Relaxed structures: amorphous SiO2/HfO2 with an oxide layer of 75% Ca and 25% Al

Each slab has the added oxide between SiO2 below and HfO2 above. Learned potentials melted, quenched and relaxed it. DFT then relaxed only its middle, for up to 12 steps.

A slab (Al2Ca6Hf24O105Si24), relaxed in r2SCAN:
161
Lattice="10.5 0 0 0 10.5 0 0 0 29" pbc="T T F"
O 4.413 2.258 5.474
O 3.94 5.146 5.525
O 2.058 3.404 5.663
O 4.41 7.723 5.779
O 2.868 0.084 5.935
O 1.858 6.798 5.934
O 5.436 10.142 5.866
Si 3.628 3.621 6.008
O 9.622 7.086 5.983
O 7.02 7.79 6.14
Si 4.308 0.776 6.223
O 0.536 1.276 6.172
Si 3.434 6.524 6.261
Si 5.616 8.594 6.43
O 0.703 9.109 6.353
O 10.113 3.799 6.504
Si 0.883 2.815 6.593
O 7.891 5.193 6.613
Si 0.564 7.515 6.611
Si 8.194 6.815 6.734
Si 1.424 10.497 6.672
O 8.135 2.381 7.325
Si 8.693 3.921 7.277
O 3.928 3.719 7.597
O 4.317 1.161 7.815
O 3.536 6.479 7.87
O 5.439 8.671 8.046
O 1.507 2.741 8.109
O 0.491 7.145 8.207
O 1.609 0.13 8.294
O 6.822 0.281 8.343
O 8.406 7.182 8.315
Si 7.302 1.797 8.609
Si 4.563 2.6 8.552
O 6.127 2.892 8.65
O 8.848 4.271 8.838
Si 1.221 1.483 9.096
Si 6.03 9.64 9.197
O 10.088 1.389 9.259
Si 9.74 7.282 9.253
Si 3.689 5.974 9.421
O 3.076 4.525 9.769
O 5.29 5.969 9.84
O 4.097 2.383 10.052
O 7.764 1.816 10.177
O 9.942 8.652 10.159
O 9.706 6.056 10.34
Si 8.914 4.646 10.396
O 6.818 8.752 10.352
O 5.075 10.33 10.373
O 1.676 2.051 10.535
Si 9.34 1.787 10.633
O 2.967 6.871 10.601
O 7.407 4.747 10.97
O 9.584 3.329 11.147
Si 3.349 3.524 11.107
Si 5.924 5.327 11.196
Si 10.42 9.585 11.441
O 1.453 10.057 11.402
O 9.517 0.507 11.611
Si 5.938 9.474 11.56
Ca 5.673 1.89 11.676
O 4.939 4.102 11.659
Al 1.96 1.159 12.027
Si 2.434 6.241 12.017
O 2.41 4.588 12.107
O 3.381 2.264 12.338
O 0.993 6.836 12.31
O 6.729 0.051 12.404
O 6.006 6.294 12.489
O 4.936 8.616 12.464
O 9.995 8.87 12.864
O 8.914 6.495 13.2
O 3.482 6.582 13.252
Si 4.977 7.243 13.343
Si 10.276 7.275 13.309
O 1.03 1.355 13.449
Ca 8.16 10.237 14.091
Ca 3.242 3.849 14.277
O 0.379 7.162 14.817
O 5.559 7.399 14.814
Ca 7.729 6.382 15.001
O 6.02 0.427 15.152
Hf 1.248 0.777 15.276
O 5.242 3.51 15.429
O 2.966 1.9 15.474
O 9.769 0.243 15.615
O 2.204 9.639 15.712
Al 0.448 5.74 15.765
O 1.812 4.649 15.898
O 9.415 4.89 15.887
O 8.069 8.533 15.859
Hf 4.87 1.684 16.037
Ca 5.848 9.075 16.421
Hf 9.126 9.564 17.101
O 1.058 0.906 17.421
Ca 5.837 4.449 17.44
O 4.084 0.142 17.54
O 7.538 5.981 17.504
O 7.52 0.105 17.642
O 0.504 6.067 17.58
O 3.876 5.533 17.693
Hf 2.239 9.706 17.682
Hf 9.143 4.682 17.843
O 0.425 8.804 17.766
Hf 2.112 4.567 17.925
O 5.442 2.326 17.987
O 7.884 3.235 18.23
O 0.257 3.536 18.393
O 5.64 7.99 18.543
O 2.691 2.856 18.834
O 2.526 8.102 18.901
Hf 7.46 1.459 19.02
O 8.929 8.268 18.96
Hf 0.72 1.778 19.149
Hf 0.384 7.315 19.141
Hf 4.106 1.39 19.153
Hf 4.086 6.829 19.175
Hf 7.341 7.069 19.159
O 9.39 0.859 19.519
O 2.279 0.367 19.631
O 9.293 5.798 19.619
O 2.158 5.703 19.665
O 5.799 5.667 19.71
O 5.816 0.498 19.769
O 0.539 1.68 21.296
O 4.041 1.678 21.293
O 7.541 1.678 21.294
O 0.54 6.931 21.303
O 4.039 6.929 21.298
O 7.545 6.928 21.301
O 0.542 4.405 21.496
O 4.041 4.404 21.494
O 7.544 4.403 21.493
O 0.542 9.653 21.493
O 4.043 9.652 21.49
O 7.546 9.651 21.493
Hf 2.293 0.268 21.778
Hf 5.795 0.266 21.778
Hf 9.294 0.268 21.78
Hf 2.292 5.519 21.786
Hf 5.793 5.517 21.784
Hf 9.293 5.519 21.787
Hf 0.541 2.931 22.882
Hf 4.042 2.929 22.879
Hf 7.543 2.929 22.88
Hf 0.542 8.184 22.886
Hf 4.043 8.182 22.882
Hf 7.544 8.181 22.884
O 2.294 1.637 23.249
O 5.792 1.637 23.247
O 9.29 1.635 23.252
O 2.291 4.077 23.309
O 5.792 4.077 23.307
O 9.292 4.076 23.309
O 2.298 6.888 23.258
O 5.79 6.889 23.253
O 9.29 6.886 23.262
O 2.292 9.33 23.306
O 5.794 9.329 23.305
O 9.295 9.328 23.309

A slab (Al2Ca6Hf24O105Si24), relaxed in r2SCAN:
161
Lattice="10.5 0 0 0 10.5 0 0 0 29" pbc="T T F"
O 0.461 9.756 5.438
O 0.655 1.933 5.543
O 9.621 7.134 5.633
O 3.019 0.403 5.87
O 9.746 4.379 5.937
Si 1.363 0.512 6.047
Si 9.87 8.713 6.131
O 8.379 9.39 6.121
Si 10.28 2.947 6.528
Si 9.252 5.818 6.581
O 5.738 10.232 6.55
Si 4.124 10.233 6.928
O 7.651 5.815 6.986
O 3.642 8.702 6.989
O 8.962 2.128 7.066
O 4.944 6.432 7.064
Si 7.14 9.61 7.178
O 2.16 6.698 7.527
O 0.056 8.493 7.584
O 1.25 0.537 7.663
Si 3.674 7.267 7.699
O 0.745 3.134 7.843
Si 6.43 6.566 7.779
O 6.796 8.162 7.842
O 10.139 5.967 7.937
Si 0.728 7.141 8.18
O 7.773 0.113 8.292
O 4.055 0.388 8.421
Si 8.644 1.46 8.518
Si 0.999 1.764 8.7
O 10.053 1.336 9.32
O 6.143 5.999 9.3
O 3.961 7.389 9.294
O 7.759 2.345 9.579
O 2.207 1.784 9.729
O 1.179 7.344 9.692
Si 3.221 0.503 9.812
Si 5.119 6.816 10.299
O 2.364 9.699 10.252
Si 1.259 8.587 10.694
O 10.231 9.088 10.727
O 4.268 0.933 10.955
Si 7.543 2.921 11.072
O 8.122 4.451 11.153
O 5.829 7.995 11.161
O 4.421 5.765 11.28
O 5.987 2.888 11.444
O 10.251 6.082 11.724
O 7.88 9.597 11.748
O 10.439 3.384 11.754
Si 4.593 2.218 11.871
O 3.516 3.4 11.853
O 10.302 0.649 12.043
Si 9.482 4.707 12.023
Si 9.479 9.695 12.025
O 1.611 7.997 12.172
O 8.258 2.131 12.359
Si 3.575 4.934 12.37
Si 6.708 8.631 12.402
Si 9.907 2.101 12.599
O 2.093 5.467 12.561
Si 0.959 6.603 12.738
O 5.803 9.706 13.275
O 4.635 1.598 13.38
O 7.258 7.539 13.421
O 9.839 9.112 13.456
O 9.059 4.618 13.59
O 4.45 5.135 13.74
Si 4.692 0.088 14.042
O 10.421 2.088 14.123
O 0.327 6.65 14.205
O 3.299 9.843 14.172
Ca 6.9 5.399 14.318
Ca 1.041 10.327 14.313
O 2.686 3.219 14.594
O 6.044 3.352 15.037
Al 9.982 5.314 14.957
Ca 7.488 1.687 15.104
Si 4.044 5.704 15.237
O 2.788 6.657 15.238
Ca 8.674 8.308 15.157
Al 1.15 2.749 15.282
O 5.236 0.578 15.537
Hf 4.295 2.682 15.553
O 5.397 6.506 15.705
O 8.746 0.035 15.832
O 8.627 6.002 15.799
O 0.42 4.222 15.933
Ca 3.998 8.429 15.87
O 1.745 1.196 15.956
O 3.99 4.61 16.489
Ca 1.844 5.804 17.316
O 7.128 1.809 17.543
O 3.934 2.063 17.511
O 0.203 9.651 17.497
O 10.42 6.915 17.618
O 3.556 9.89 17.589
O 7.027 4.597 17.703
O 3.733 7.13 17.728
O 7.063 7.17 17.694
O 6.958 9.794 17.682
Hf 8.857 0.34 17.783
O 10.475 1.737 17.752
Hf 1.702 0.437 17.865
Hf 5.416 5.889 17.891
Hf 8.666 5.897 17.875
Hf 5.353 0.45 17.999
O 1.833 4.071 18.793
O 9.108 4.233 18.977
Hf 7.138 3.087 19.091
Hf 0.131 3.005 19.245
Hf 3.544 3.095 19.228
O 5.073 4.316 19.18
Hf 0.14 8.244 19.151
Hf 3.486 8.386 19.265
Hf 7.052 8.451 19.258
O 8.891 9.446 19.291
O 1.795 9.501 19.408
O 5.248 9.54 19.484
O 1.907 1.646 19.605
O 5.404 1.744 19.622
O 8.751 1.761 19.655
O 8.772 6.949 19.669
O 1.831 6.994 19.662
O 5.413 6.968 19.671
O 0.086 2.86 21.317
O 3.583 2.861 21.314
O 7.085 2.862 21.314
O 0.088 8.112 21.31
O 3.586 8.111 21.312
O 7.088 8.113 21.311
O 0.085 0.333 21.511
O 3.585 0.334 21.507
O 7.087 0.336 21.509
O 0.082 5.584 21.511
O 3.586 5.584 21.51
O 7.083 5.584 21.509
Hf 1.835 1.448 21.798
Hf 5.336 1.449 21.796
Hf 8.837 1.449 21.8
Hf 1.834 6.698 21.794
Hf 5.335 6.7 21.796
Hf 8.833 6.698 21.797
Hf 0.084 4.112 22.901
Hf 3.584 4.112 22.899
Hf 7.082 4.112 22.899
Hf 0.085 9.36 22.898
Hf 3.585 9.362 22.896
Hf 7.086 9.363 22.896
O 1.836 0.007 23.324
O 5.335 0.008 23.321
O 8.834 0.009 23.326
O 1.835 2.816 23.271
O 5.334 2.816 23.269
O 8.836 2.817 23.271
O 1.835 5.258 23.322
O 5.334 5.258 23.323
O 8.831 5.258 23.325
O 1.834 8.066 23.266
O 5.337 8.068 23.267
O 8.835 8.067 23.268

A slab (Al2Ca6Hf24O105Si24), relaxed in r2SCAN:
161
Lattice="10.5 0 0 0 10.5 0 0 0 29" pbc="T T F"
O 3.448 8.718 5.438
O 0.634 7.739 5.593
O 6.03 9.548 5.568
O 8.596 8.468 5.926
O 4.009 0.845 6.034
Si 4.506 9.771 6.149
O 7.993 0.663 6.199
Si 2.166 7.961 6.164
O 9.42 3.087 6.318
Si 7.485 9.611 6.341
O 9.349 5.873 6.41
O 2.666 6.396 6.39
O 3.148 3.468 6.502
Si 9.773 7.464 6.482
O 10.472 0.589 6.584
Si 9.185 1.55 6.878
Si 3.411 1.947 7.097
Si 9.834 4.478 7.123
Si 2.521 4.906 7.098
O 0.948 4.583 7.272
O 1.863 9.152 7.278
Si 1.078 0.036 7.64
O 4.611 9.432 7.747
O 2.069 1.305 7.755
O 7.209 9.273 7.904
O 10.144 7.732 8.059
O 4.399 2.02 8.394
O 8.902 1.745 8.478
O 3.348 5.159 8.455
O 9.188 4.302 8.612
O 6.731 3.223 8.681
Si 5.838 8.989 8.702
O 0.243 10.16 8.98
O 5.655 7.423 9.09
Si 8.261 3.119 9.207
Si 5.466 2.586 9.464
Si 10.35 8.608 9.481
Si 3.47 4.689 9.981
O 5.76 9.768 10.067
O 1.145 7.96 10.202
O 4.655 3.665 10.285
O 2.035 4.09 10.414
Ca 0.024 1.744 10.472
O 6.066 1.642 10.631
Si 4.992 7.224 10.604
O 9.154 8.87 10.575
O 8.559 2.976 10.723
O 3.793 8.33 10.744
O 4.031 5.926 10.824
Si 5.894 0.205 11.338
O 2.4 1.76 11.436
Si 2.29 8.185 11.36
O 6.157 7.191 11.709
Si 1.94 3.322 11.894
O 2.056 9.728 11.872
O 9.561 0.661 11.957
Si 8.804 9.784 11.973
O 7.162 10.139 12.159
O 4.541 0.351 12.286
O 0.429 3.232 12.31
Si 2.882 0.51 12.359
O 2.204 7.038 12.461
O 3.094 3.991 12.76
Ca 8.694 3.157 12.9
Al 3.186 5.726 13.14
O 7.357 5.183 13.195
Si 6.312 6.437 13.217
O 9.184 8.981 13.33
O 4.785 6.096 13.6
O 2.554 0.962 13.899
Ca 4.965 2.065 14.334
O 6.89 7.453 14.35
O 7.282 2.042 14.388
O 1.692 9.129 14.5
Al 10.385 8.99 14.577
O 2.328 5.544 14.693
Ca 8.488 5.964 15.009
Si 1.766 0.147 15.138
Ca 7.103 9.488 15.198
O 0.094 0.18 15.361
O 5.293 0.266 15.511
O 10.138 7.509 15.467
O 9.053 3.522 15.65
O 4.244 3.749 15.587
Si 7.845 2.425 15.839
Si 2.865 4.552 15.829
Ca 2.016 7.42 15.833
O 2.508 0.498 16.494
O 1.76 3.603 16.486
O 8.365 1.212 16.814
O 6.639 2.851 16.895
O 3.482 5.606 17.053
O 8.88 5.631 17.238
O 3.506 8.643 17.156
O 8.713 9.029 17.195
O 0.877 5.832 17.29
O 6.047 8.82 17.277
Hf 4.56 10.483 17.289
Hf 10.333 3.948 17.365
O 6.098 5.582 17.424
O 0.819 8.93 17.386
Hf 10.089 0.168 17.604
Hf 4.896 3.803 17.627
O 0.396 1.989 17.672
O 4.163 1.957 17.684
Hf 9.956 7.354 17.672
Hf 4.868 7.205 17.791
Hf 2.287 1.927 18.696
O 8.671 3.6 18.707
Hf 7.473 1.937 18.785
Hf 7.564 5.41 18.825
Hf 7.42 9.061 18.821
Hf 2.156 5.508 18.892
Hf 2.194 8.965 18.892
O 6.085 0.311 18.984
O 3.34 3.837 18.995
O 3.306 0.121 19.052
O 8.657 0.274 19.127
O 8.524 7.279 19.108
O 0.795 3.952 19.244
O 3.377 7.17 19.171
O 0.848 0.156 19.286
O 6.156 3.701 19.297
O 0.78 7.271 19.336
O 6.064 7.319 19.357
O 1.969 2.017 20.947
O 7.219 2.007 20.948
O 1.971 5.505 20.942
O 7.22 5.509 20.945
O 1.971 9.008 20.946
O 7.221 9.003 20.947
O 4.694 2.006 21.141
O 9.942 2.011 21.138
O 4.695 5.506 21.138
O 9.945 5.509 21.135
O 4.695 9.005 21.138
O 9.947 9.012 21.141
Hf 0.559 0.262 21.431
Hf 5.81 0.256 21.432
Hf 0.562 3.76 21.428
Hf 5.81 3.758 21.431
Hf 0.562 7.258 21.426
Hf 5.813 7.256 21.431
Hf 3.225 2.008 22.529
Hf 8.475 2.008 22.531
Hf 3.226 5.506 22.527
Hf 8.479 5.507 22.528
Hf 3.226 9.005 22.529
Hf 8.477 9.006 22.53
O 1.933 0.264 22.9
O 7.182 0.257 22.901
O 1.934 3.764 22.904
O 7.185 3.76 22.901
O 1.935 7.257 22.898
O 7.185 7.258 22.905
O 4.373 0.254 22.954
O 9.623 0.259 22.956
O 4.375 3.756 22.955
O 9.626 3.759 22.954
O 4.375 7.256 22.955
O 9.627 7.257 22.951

A slab (Al2Ca6Hf24O105Si24), relaxed in r2SCAN:
161
Lattice="10.5 0 0 0 10.5 0 0 0 28" pbc="T T F"
O 6.463 9.793 5.008
O 0.962 0.732 5.061
O 8.982 10.395 5.069
O 8.366 7.775 5.246
O 3.79 0.089 5.289
O 9.45 2.54 5.309
O 7.145 3.904 5.389
O 9.337 5.275 5.619
Si 7.912 9.303 5.587
Si 9.97 1.032 5.669
O 4.889 5.607 5.692
O 4.597 8.189 5.736
Si 5.062 9.721 5.846
Si 2.286 0.317 5.925
O 4.737 3.018 5.932
Si 8.681 3.822 5.956
Si 5.747 4.28 6.123
Si 9.066 6.73 6.301
Si 4.341 6.861 6.597
O 0.046 7.358 6.631
O 1.889 9.407 6.637
O 2.49 1.681 6.799
O 2.732 6.909 6.942
Si 3.699 2.698 7.121
Si 1.471 7.931 7.194
O 7.829 9.237 7.22
O 9.979 0.842 7.285
O 5.452 10.163 7.385
O 8.748 3.639 7.576
O 8.011 6.479 7.56
O 3.157 4.156 7.662
O 6.177 4.528 7.674
O 5.326 6.929 7.906
O 4.516 2.015 8.34
O 0.675 4.201 8.3
Si 6.609 5.971 8.281
Si 6.807 9.943 8.275
O 7.628 0.798 8.692
Si 9.264 0.837 8.731
Si 9.745 3.674 8.833
O 1.177 8.176 8.771
Si 2.181 4.33 8.937
O 9.744 2.192 9.493
O 9.78 10.009 9.459
O 6.536 9.063 9.6
O 2.341 5.661 9.837
O 6.823 5.773 9.826
Si 4.167 2.335 9.926
O 2.737 3.129 9.897
Si 0.566 9.139 9.909
O 9.248 4.71 9.953
O 1.699 10.223 10.35
O 5.529 2.937 10.628
O 4.117 9.204 10.551
Si 8.059 5.38 10.762
O 3.807 1.185 11.007
Si 5.643 8.824 10.963
O 0.076 8.303 11.179
Si 3.084 10.258 11.158
Si 2.333 5.683 11.477
O 8.414 6.658 11.624
O 5.639 7.435 11.666
O 7.415 4.311 11.852
O 0.899 4.936 11.886
Si 6.439 2.997 11.966
O 3.512 4.741 12.054
O 2.388 7.154 12.104
O 6.185 9.967 12.051
O 7.416 1.743 12.306
Hf 9.435 8.03 12.743
O 2.767 10.008 12.767
O 8.865 10.115 12.801
Si 7.348 0.203 12.866
Ca 6.573 6.259 13.089
O 5.579 3.229 13.328
Al 2.12 8.395 13.253
Si 0.414 4.91 13.422
Al 4.084 4.195 13.553
O 9.837 6.077 13.749
O 0.491 8.618 13.925
O 7.664 8.001 13.956
O 0.176 3.402 14.091
Ca 9.922 1.146 14.446
O 1.722 5.314 14.356
O 4.86 5.528 14.432
O 7.061 0.244 14.52
O 3.374 3.057 14.733
Ca 3.19 0.729 14.792
O 2.967 8.108 14.786
Ca 0.429 7.005 15.573
Hf 7.359 8.972 15.565
Hf 1.645 3.705 15.661
Hf 4.002 6.769 15.68
O 1.268 1.572 15.941
Ca 5.72 2.985 15.854
O 5.754 7.875 16.172
O 8.942 8.048 16.296
O 2.854 5.338 16.533
O 4.509 1.153 16.629
O 0.11 4.794 16.613
O 9.302 0.813 16.665
O 5.28 4.788 17.191
O 3.664 7.869 17.549
O 0.581 8.06 17.625
Hf 0.359 1.081 17.78
O 7.308 3.23 17.819
O 7.249 9.326 17.849
O 2.056 3.291 17.907
Hf 5.672 8.075 18.225
Hf 3.526 4.705 18.338
O 7.298 6.728 18.341
Hf 9.072 8.108 18.259
O 2.062 10.426 18.28
Hf 3.763 1.026 18.396
Ca 7.803 1.065 18.421
Hf 0.38 4.65 18.476
Hf 6.652 4.831 18.637
Hf 2.13 8.104 18.708
O 10.15 2.716 18.911
O 1.975 6.025 18.897
O 4.55 2.899 19.017
O 9.795 6.265 19.039
O 4.786 9.887 19.002
O 9.816 9.97 18.973
O 4.878 6.229 19.113
O 3.285 1.098 20.633
O 8.539 1.104 20.619
O 3.286 4.587 20.64
O 8.539 4.599 20.619
O 3.288 8.085 20.633
O 8.541 8.097 20.617
O 0.563 1.1 20.829
O 5.809 1.099 20.817
O 0.564 4.598 20.832
O 5.811 4.598 20.823
O 0.567 8.1 20.824
O 5.812 8.096 20.813
Hf 4.691 2.848 21.119
Hf 9.948 2.85 21.111
Hf 4.694 6.346 21.118
Hf 9.949 6.35 21.107
Hf 4.696 9.846 21.11
Hf 9.951 9.849 21.108
Hf 2.031 1.095 22.22
Hf 7.279 1.1 22.202
Hf 2.029 4.595 22.224
Hf 7.283 4.6 22.204
Hf 2.031 8.095 22.218
Hf 7.282 8.099 22.199
O 0.879 2.847 22.648
O 3.322 2.84 22.597
O 6.131 2.849 22.638
O 8.57 2.853 22.576
O 0.878 6.35 22.644
O 3.321 6.344 22.592
O 6.131 6.353 22.638
O 8.571 6.353 22.571
O 0.88 9.847 22.645
O 3.323 9.841 22.581
O 6.131 9.849 22.632
O 8.57 9.85 22.569

A slab (Al2Ca6Hf24O105Si24), relaxed in r2SCAN:
161
Lattice="10.5 0 0 0 10.5 0 0 0 29" pbc="T T F"
O 3.967 4.629 5.357
O 3.258 1.998 5.592
O 1.226 3.705 5.648
O 4.621 7.228 5.69
Si 2.859 3.557 5.952
O 6.643 5.344 6.02
Si 5.016 5.669 6.104
O 9.648 1.973 6.421
O 9.304 4.615 6.4
O 6.356 9.007 6.354
O 3.869 9.921 6.409
O 8.404 7.239 6.458
Si 10.417 3.417 6.631
Si 4.815 8.59 6.624
O 8.76 9.915 6.581
Si 3.644 0.997 6.839
Si 8.084 5.656 6.785
Si 7.81 8.662 6.986
Si 8.967 0.831 7.369
O 5.014 1.647 7.428
O 2.965 3.715 7.563
O 4.716 5.544 7.682
O 7.546 1.38 7.927
O 2.458 1.23 7.981
O 0.539 3.223 8.15
O 4.599 8.04 8.153
O 2.336 6.853 8.337
O 8.011 5.58 8.413
Si 2.073 2.758 8.516
Si 6.07 1.26 8.575
Si 3.93 6.607 8.58
O 7.625 8.585 8.62
O 9.85 0.458 8.664
O 5.637 10.237 8.943
O 10.43 6.488 9.137
O 0.984 8.976 9.229
Si 1.256 7.367 9.505
Si 9.11 5.684 9.628
Si 6.666 9.268 9.745
Si 0.249 10.255 9.799
O 6.109 2.226 9.87
O 2.159 3.101 10.077
O 4.16 6.199 10.121
O 9.581 4.326 10.383
O 1.27 0.726 10.597
O 3.845 1.314 10.615
O 6.134 8.064 10.678
O 8.368 6.571 10.795
O 7.303 10.283 10.85
O 8.943 1.82 10.894
Si 2.353 1.809 11.042
O 9.77 9.771 11.037
Si 5.064 2.302 11.083
O 1.476 7.226 11.074
O 4.727 3.884 11.295
Si 8.631 0.375 11.537
Si 4.48 5.475 11.511
Si 9.148 3.298 11.596
Si 7.067 7.113 11.634
O 5.958 5.997 12.094
Ca 10.104 7.613 12.246
O 7.853 3.814 12.312
O 5.341 1.809 12.601
O 2.481 2.265 12.571
O 10.33 2.984 12.729
O 3.485 5.73 12.737
O 7.785 7.87 12.832
O 8.72 0.476 13.146
Al 3.819 1.567 13.515
Ca 6.192 3.883 13.547
Ca 1.649 4.559 13.571
Ca 3.779 7.786 13.757
Al 9.939 1.623 13.86
O 3.37 10.414 13.928
O 0.086 6.29 13.992
O 0.768 0.569 14.255
O 1.774 8.562 14.692
Ca 7.525 9.024 14.693
O 3.858 2.719 14.809
Si 1.985 10.195 14.794
O 6.549 2.12 15.094
O 5.572 7.76 15.097
O 9.211 2.404 15.256
Hf 0.56 7.165 15.624
O 5.734 4.734 15.71
O 2.107 5.603 15.713
O 9.414 8.358 15.934
Si 7.888 1.83 15.957
O 8.011 0.219 16.16
O 2.289 0.062 16.343
Hf 5.052 2.892 16.295
Hf 5.791 6.49 16.591
O 7.556 2.635 17.38
O 0.228 6.163 17.414
O 5.013 1.172 17.47
Hf 2.141 4.835 17.539
O 6.999 8.327 17.541
Hf 9.142 9.652 17.547
O 3.657 3.457 17.686
O 4.158 6.358 17.669
O 0.929 8.789 17.694
O 0.658 3.484 17.766
Si 2.194 9.878 17.811
Ca 9.065 4.491 17.858
O 10.196 0.705 18.027
O 7.122 5.762 17.964
O 3.68 9.103 18.02
Hf 5.705 9.886 18.283
O 7.602 0.082 18.71
O 2.238 0.659 18.855
Hf 0.512 2.08 19.168
O 2.12 5.994 19.215
Hf 0.387 7.175 19.212
Hf 7.235 1.932 19.328
Hf 3.933 2.012 19.258
Hf 7.587 7.157 19.265
Hf 3.658 7.41 19.309
O 9.185 8.532 19.392
O 9.225 6.024 19.568
O 9.086 2.879 19.693
O 5.635 3.144 19.724
O 5.609 8.189 19.713
O 5.405 0.551 19.833
O 2.225 3.057 19.84
O 2.038 8.441 19.866
O 0.367 1.966 21.41
O 3.872 1.966 21.415
O 7.369 1.968 21.413
O 0.37 7.216 21.411
O 3.872 7.217 21.413
O 7.365 7.217 21.415
O 0.371 4.492 21.606
O 3.873 4.494 21.606
O 7.366 4.494 21.607
O 0.37 9.743 21.605
O 3.873 9.743 21.607
O 7.368 9.745 21.605
Hf 2.122 3.378 21.893
Hf 5.62 3.376 21.898
Hf 9.119 3.378 21.895
Hf 2.12 8.629 21.892
Hf 5.62 8.626 21.896
Hf 9.119 8.629 21.895
Hf 0.371 0.716 22.995
Hf 3.873 0.712 22.997
Hf 7.371 0.714 22.997
Hf 0.371 5.963 22.994
Hf 3.872 5.963 22.997
Hf 7.369 5.962 22.999
O 2.116 2.009 23.367
O 5.624 2.007 23.373
O 9.122 2.008 23.37
O 2.123 4.815 23.421
O 5.618 4.813 23.428
O 9.119 4.813 23.421
O 2.117 7.257 23.364
O 5.62 7.256 23.371
O 9.122 7.255 23.365
O 2.123 10.067 23.419
O 5.621 10.064 23.424
O 9.119 10.065 23.421

A slab (Al2Ca6Hf24O105Si24), relaxed in r2SCAN:
161
Lattice="10.5 0 0 0 10.5 0 0 0 29" pbc="T T F"
O 2.502 4.258 5.336
O 5.231 5.897 5.558
O 10.445 3.09 5.754
Si 3.899 4.96 5.985
O 7.493 2.953 6.18
O 7.966 6.501 6.215
Si 1.437 3.488 6.349
O 4.702 3.563 6.313
Si 9.06 3.06 6.695
Si 6.396 6.218 6.702
O 0.376 6.528 6.727
O 2.119 2.193 7.013
O 3.147 6.063 6.958
Si 6.14 3.351 7.062
Si 9.309 6.097 7.097
O 9.16 4.525 7.339
O 6.425 4.864 7.639
Si 1.668 5.991 7.648
O 5.918 7.503 7.558
O 9.197 1.808 7.728
O 1.319 4.409 7.709
O 5.834 2.175 8.132
O 5.696 10.062 8.296
O 3.481 0.656 8.378
O 9.209 6.753 8.546
Si 2.323 1.757 8.565
Si 6.169 8.598 8.717
Si 5.029 0.92 8.796
O 7.749 8.847 8.908
O 0.892 1.212 9.087
O 1.892 6.64 9.128
Si 9.854 1.72 9.21
O 2.851 2.945 9.468
Si 8.855 7.893 9.622
O 4.46 4.948 9.716
O 9.877 3.176 9.901
O 8.887 0.736 10.037
O 5.581 7.788 10.01
O 10.039 8.905 10.17
O 5.265 1.022 10.388
Si 4.916 6.328 10.496
Si 3.482 3.921 10.561
O 0.242 5.583 10.794
Si 1.845 6.312 10.81
O 3.552 7.006 11.024
O 8.176 7.322 10.985
Si 9.989 4.221 11.118
Si 9.552 10.185 11.063
O 2.433 4.836 11.33
O 6.03 5.663 11.485
O 8.513 4.615 11.639
O 4.067 2.933 11.694
O 0.138 0.61 11.841
Si 5.317 1.903 11.764
O 6.579 2.941 11.835
O 1.41 7.35 12.048
Si 6.987 4.505 12.134
O 8.471 9.652 12.159
O 0.174 3.336 12.4
Si 8.026 8.06 12.42
Ca 4.514 8.798 12.425
O 5.235 0.782 12.921
Si 0.069 1.793 12.957
O 6.58 8.267 13.126
O 8.961 7.36 13.519
Si 2.018 7.754 13.51
O 2.315 9.431 13.511
O 6.937 4.839 13.71
O 9.177 1.71 13.789
O 3.493 7.198 13.807
O 1.348 1.415 13.91
Ca 7.158 10.454 14.212
Ca 0.009 5.182 14.378
Si 1.367 10.358 14.512
O 4.449 3.449 14.628
O 0.931 7.323 14.622
O 10.45 9.7 14.572
Ca 4.021 1.368 14.845
Al 6.093 3.831 14.885
O 6.982 2.301 14.982
Al 9.799 8.06 14.972
Ca 7.103 6.964 15.154
Si 8.581 2.238 15.256
Ca 3.62 5.451 15.257
O 9.182 3.691 15.544
O 8.398 8.92 15.714
O 5.412 10.185 15.65
O 2.155 0.08 15.917
O 9.183 6.326 15.886
O 1.591 5.008 15.998
O 5.914 5.156 16.092
O 8.838 1.028 16.285
Hf 8.98 4.874 17.282
Hf 5.329 9.786 17.521
Hf 8.605 9.926 17.482
O 3.769 5.959 17.626
O 6.911 8.469 17.595
O 3.578 8.628 17.606
O 7.228 3.4 17.663
O 3.593 3.523 17.735
O 0.132 3.561 17.747
O 0.154 9.138 17.729
Hf 1.825 4.866 17.906
Hf 2.086 10.003 17.867
Hf 5.501 4.747 18.05
O 6.835 0.469 18.229
O 3.959 0.648 18.174
O 7.449 5.822 18.267
O 10.3 6.034 18.279
O 1.657 1.13 18.941
O 9.152 0.982 18.965
Hf 7.365 2.176 19.178
Hf 3.475 2.271 19.22
Hf 3.68 7.321 19.194
Hf 0.242 7.672 19.237
Hf 0.06 2.347 19.278
Hf 6.986 7.443 19.305
O 1.925 6.375 19.36
O 5.42 3.175 19.618
O 5.347 6.133 19.56
O 8.823 8.476 19.615
O 1.881 3.548 19.747
O 5.336 8.727 19.698
O 1.953 8.864 19.684
O 8.873 3.488 19.787
O 0.132 2.302 21.374
O 3.629 2.302 21.374
O 7.131 2.304 21.373
O 0.133 7.552 21.376
O 3.631 7.552 21.377
O 7.134 7.553 21.376
O 0.138 4.829 21.571
O 3.636 4.828 21.57
O 7.137 4.83 21.568
O 0.136 10.078 21.57
O 3.635 10.078 21.57
O 7.136 10.079 21.567
Hf 1.886 3.713 21.86
Hf 5.386 3.715 21.858
Hf 8.886 3.716 21.858
Hf 1.885 8.964 21.862
Hf 5.385 8.966 21.859
Hf 8.885 8.965 21.86
Hf 0.136 1.051 22.958
Hf 3.636 1.051 22.959
Hf 7.137 1.051 22.957
Hf 0.138 6.3 22.96
Hf 3.638 6.298 22.96
Hf 7.138 6.3 22.96
O 1.882 2.344 23.333
O 5.383 2.345 23.329
O 8.883 2.345 23.329
O 1.883 7.593 23.335
O 5.383 7.594 23.332
O 8.886 7.595 23.334
O 1.889 5.152 23.385
O 5.388 5.153 23.384
O 8.887 5.153 23.384
O 1.887 10.402 23.384
O 5.387 10.403 23.383
O 8.886 10.403 23.384
